Relaxed structures from a DFT study of interstitial F next to interstitial H in SiGe (F-43m); an ordered alloy

They can include metastable forms, forms that only their symmetry keeps from distorting, and reference structures, such as a clean host or a free molecule. Many lattices were held, and may come from another functional. Learned potentials proposed many of the starting structures, and made any amorphous part.

A supercell with the defect (1 F, 32 Ge, 1 H and 32 Si atoms), relaxed in r2SCAN:
66
Lattice="-0.0001 0 -11.0936 11.0935 0 0.0001 0 -11.0935 0" pbc="T T T"
F 8.273 -5.499 -11.041
Si 7.292 -4.518 -10.058
Si 1.388 -9.708 -9.712
Si 6.933 -9.711 -9.709
Si 9.748 -6.974 -9.688
Si 4.136 -6.942 -9.7
Si 1.391 -4.16 -9.71
Si 9.715 -1.363 -9.7
Si 4.118 -1.345 -9.737
H 6.308 -3.536 -9.009
Ge 2.759 -11.079 -8.315
Ge 8.32 -11.085 -8.318
Ge 0.024 -8.344 -8.311
Ge 5.551 -8.317 -8.324
Ge 2.765 -5.546 -8.318
Ge 11.091 -2.777 -8.324
Ge 8.38 -5.607 -8.224
Ge 5.374 -2.601 -8.153
Si 4.16 -9.7 -6.936
Si 9.711 -9.707 -6.934
Si 1.387 -6.938 -6.934
Si 6.926 -6.948 -6.908
Si 4.118 -4.178 -6.889
Si 9.721 -4.153 -6.908
Si 1.38 -1.387 -6.936
Si 6.951 -1.345 -6.889
Ge 5.542 -11.075 -5.528
Ge 11.092 -11.092 -5.547
Ge 2.772 -8.318 -5.547
Ge 8.325 -8.332 -5.542
Ge 0.012 -5.551 -5.542
Ge 5.548 -5.549 -5.535
Ge 2.755 -2.769 -5.528
Ge 8.322 -2.775 -5.535
Si 1.384 -9.705 -4.16
Si 6.937 -9.709 -4.163
Si 4.155 -6.938 -4.163
Si 9.708 -6.935 -4.172
Si 1.389 -4.164 -4.163
Si 6.936 -4.163 -4.161
Si 4.159 -1.385 -4.155
Si 9.711 -1.382 -4.163
Ge 2.772 -11.092 -2.77
Ge 8.323 -11.091 -2.782
Ge 5.536 -8.348 -2.799
Ge 11.092 -8.319 -2.771
Ge 8.327 -5.553 -2.796
Ge 2.771 -5.55 -2.783
Ge 0.027 -2.762 -2.8
Ge 5.55 -2.777 -2.774
Si 4.155 -9.707 -1.392
Si 9.707 -9.717 -1.39
Si 6.907 -6.979 -1.432
Si 1.397 -6.934 -1.39
Si 4.137 -4.151 -1.403
Si 9.752 -4.134 -1.432
Si 1.386 -1.382 -1.393
Si 6.924 -1.364 -1.403
Ge 5.461 -5.599 -0.057
Ge 8.373 -2.687 -0.057
Ge 0.009 -11.09 -0.001
Ge 5.547 -11.083 -0.005
Ge 2.771 -8.329 -0.001
Ge 8.324 -8.349 -0.004
Ge 0.029 -5.551 -0.004
Ge 2.763 -2.773 -0.005

A supercell with the defect (1 F, 32 Ge, 1 H and 32 Si atoms), relaxed in HSE06:
66
Lattice="-0.0001 0 -11.0936 11.0935 0 0.0001 0 -11.0935 0" pbc="T T T"
F 8.271 -5.507 -11.051
Si 7.297 -4.525 -10.066
Si 1.387 -9.708 -9.711
Si 6.932 -9.711 -9.709
Si 9.746 -6.974 -9.69
Si 4.136 -6.942 -9.699
Si 1.39 -4.159 -9.709
Si 9.715 -1.363 -9.699
Si 4.118 -1.345 -9.736
H 6.311 -3.535 -9.001
Ge 2.759 -11.079 -8.315
Ge 8.32 -11.085 -8.317
Ge 0.022 -8.342 -8.312
Ge 5.551 -8.318 -8.324
Ge 2.765 -5.546 -8.317
Ge 11.092 -2.777 -8.323
Ge 8.382 -5.608 -8.226
Ge 5.376 -2.602 -8.153
Si 4.16 -9.699 -6.935
Si 9.711 -9.706 -6.934
Si 1.386 -6.937 -6.934
Si 6.925 -6.947 -6.91
Si 4.116 -4.176 -6.887
Si 9.721 -4.151 -6.909
Si 1.38 -1.386 -6.935
Si 6.95 -1.342 -6.887
Ge 5.542 -11.074 -5.527
Ge 11.092 -11.091 -5.547
Ge 2.772 -8.318 -5.547
Ge 8.325 -8.331 -5.542
Ge 0.012 -5.551 -5.542
Ge 5.548 -5.549 -5.535
Ge 2.755 -2.768 -5.527
Ge 8.322 -2.774 -5.535
Si 1.384 -9.704 -4.161
Si 6.937 -9.708 -4.162
Si 4.156 -6.938 -4.163
Si 9.708 -6.935 -4.173
Si 1.388 -4.163 -4.162
Si 6.935 -4.162 -4.162
Si 4.158 -1.384 -4.154
Si 9.711 -1.382 -4.163
Ge 2.772 -11.092 -2.769
Ge 8.324 -11.091 -2.782
Ge 5.538 -8.346 -2.797
Ge 11.092 -8.318 -2.771
Ge 8.326 -5.553 -2.798
Ge 2.771 -5.55 -2.782
Ge 0.026 -2.765 -2.797
Ge 5.55 -2.776 -2.774
Si 4.155 -9.706 -1.393
Si 9.708 -9.717 -1.39
Si 6.91 -6.977 -1.431
Si 1.397 -6.934 -1.39
Si 4.137 -4.15 -1.403
Si 9.749 -4.137 -1.431
Si 1.386 -1.382 -1.393
Si 6.924 -1.364 -1.403
Ge 5.461 -5.601 -0.058
Ge 8.375 -2.69 -0.058
Ge 0.009 -11.09 0
Ge 5.547 -11.083 -0.004
Ge 2.77 -8.329 0
Ge 8.324 -8.349 -0.004
Ge 0.028 -5.55 -0.003
Ge 2.763 -2.773 -0.004

A supercell with the defect (1 F, 32 Ge, 1 H and 32 Si atoms), relaxed in PBEsol:
66
Lattice="-0.0001 0 -11.0936 11.0935 0 0.0001 0 -11.0935 0" pbc="T T T"
F 8.288 -5.516 -11.055
Si 7.291 -4.518 -10.055
Si 1.387 -9.707 -9.712
Si 6.932 -9.712 -9.71
Si 9.743 -6.97 -9.696
Si 4.136 -6.941 -9.699
Si 1.391 -4.159 -9.71
Si 9.714 -1.362 -9.699
Si 4.117 -1.344 -9.743
H 6.325 -3.553 -8.977
Ge 2.76 -11.08 -8.316
Ge 8.319 -11.085 -8.317
Ge 0.019 -8.34 -8.315
Ge 5.55 -8.317 -8.325
Ge 2.765 -5.545 -8.317
Ge 11.091 -2.777 -8.325
Ge 8.384 -5.61 -8.222
Ge 5.367 -2.594 -8.148
Si 4.16 -9.7 -6.937
Si 9.711 -9.706 -6.936
Si 1.385 -6.938 -6.936
Si 6.924 -6.949 -6.908
Si 4.114 -4.178 -6.884
Si 9.722 -4.151 -6.908
Si 1.379 -1.387 -6.937
Si 6.951 -1.341 -6.884
Ge 5.541 -11.073 -5.526
Ge 11.091 -11.091 -5.548
Ge 2.771 -8.318 -5.548
Ge 8.325 -8.333 -5.542
Ge 0.013 -5.551 -5.542
Ge 5.548 -5.549 -5.535
Ge 2.752 -2.767 -5.526
Ge 8.322 -2.775 -5.535
Si 1.384 -9.704 -4.161
Si 6.937 -9.707 -4.161
Si 4.156 -6.939 -4.164
Si 9.708 -6.935 -4.174
Si 1.387 -4.163 -4.161
Si 6.936 -4.162 -4.162
Si 4.158 -1.384 -4.155
Si 9.712 -1.383 -4.164
Ge 2.771 -11.091 -2.77
Ge 8.324 -11.092 -2.784
Ge 5.538 -8.344 -2.796
Ge 11.092 -8.318 -2.772
Ge 2.772 -5.55 -2.784
Ge 8.326 -5.553 -2.799
Ge 0.024 -2.765 -2.796
Ge 5.549 -2.776 -2.776
Si 4.155 -9.705 -1.393
Si 9.708 -9.718 -1.391
Si 6.912 -6.974 -1.428
Si 1.398 -6.934 -1.391
Si 4.137 -4.149 -1.405
Si 9.747 -4.139 -1.428
Si 1.385 -1.381 -1.394
Si 6.923 -1.364 -1.405
Ge 5.462 -5.599 -0.059
Ge 8.372 -2.688 -0.059
Ge 0.009 -11.09 -0.001
Ge 5.547 -11.081 -0.007
Ge 8.323 -8.351 -0.005
Ge 2.771 -8.329 -0.001
Ge 0.032 -5.55 -0.005
Ge 2.761 -2.773 -0.007

A supercell with the defect (1 F, 32 Ge, 1 H and 32 Si atoms), relaxed in RPBE:
66
Lattice="-0.0001 0 -11.0936 11.0935 0 0.0001 0 -11.0935 0" pbc="T T T"
F 8.285 -5.512 -11.05
Si 7.28 -4.507 -10.044
Si 1.388 -9.708 -9.712
Si 6.932 -9.712 -9.709
Si 9.747 -6.974 -9.69
Si 4.134 -6.942 -9.699
Si 1.391 -4.159 -9.709
Si 9.716 -1.361 -9.698
Si 4.117 -1.344 -9.743
H 6.319 -3.547 -8.991
Ge 2.76 -11.08 -8.316
Ge 8.319 -11.084 -8.318
Ge 0.023 -8.343 -8.312
Ge 5.55 -8.317 -8.325
Ge 2.764 -5.546 -8.318
Ge 11.091 -2.777 -8.325
Ge 8.383 -5.609 -8.219
Ge 5.367 -2.594 -8.148
Si 4.16 -9.7 -6.937
Si 9.711 -9.707 -6.935
Si 1.386 -6.938 -6.935
Si 6.924 -6.95 -6.907
Si 4.116 -4.181 -6.886
Si 9.723 -4.151 -6.907
Si 1.38 -1.387 -6.937
Si 6.954 -1.343 -6.886
Ge 5.541 -11.074 -5.528
Ge 11.092 -11.091 -5.548
Ge 2.771 -8.318 -5.548
Ge 8.325 -8.333 -5.542
Ge 0.013 -5.552 -5.542
Ge 5.549 -5.549 -5.535
Ge 2.754 -2.768 -5.528
Ge 8.323 -2.775 -5.534
Si 1.384 -9.704 -4.161
Si 6.937 -9.709 -4.162
Si 4.156 -6.939 -4.164
Si 9.709 -6.935 -4.174
Si 1.389 -4.164 -4.162
Si 6.936 -4.162 -4.162
Si 4.158 -1.385 -4.155
Si 9.712 -1.382 -4.164
Ge 2.771 -11.091 -2.771
Ge 8.324 -11.092 -2.784
Ge 5.536 -8.347 -2.799
Ge 11.092 -8.318 -2.772
Ge 2.772 -5.551 -2.784
Ge 8.326 -5.553 -2.8
Ge 0.026 -2.763 -2.799
Ge 5.55 -2.776 -2.775
Si 4.154 -9.706 -1.394
Si 9.708 -9.719 -1.391
Si 6.908 -6.977 -1.431
Si 1.399 -6.935 -1.391
Si 4.136 -4.149 -1.405
Si 9.75 -4.135 -1.431
Si 1.386 -1.381 -1.394
Si 6.922 -1.363 -1.405
Ge 5.458 -5.598 -0.057
Ge 8.372 -2.685 -0.057
Ge 0.009 -11.09 -0.001
Ge 5.547 -11.081 -0.008
Ge 8.324 -8.352 -0.004
Ge 2.77 -8.329 -0.001
Ge 0.032 -5.55 -0.005
Ge 2.761 -2.773 -0.007
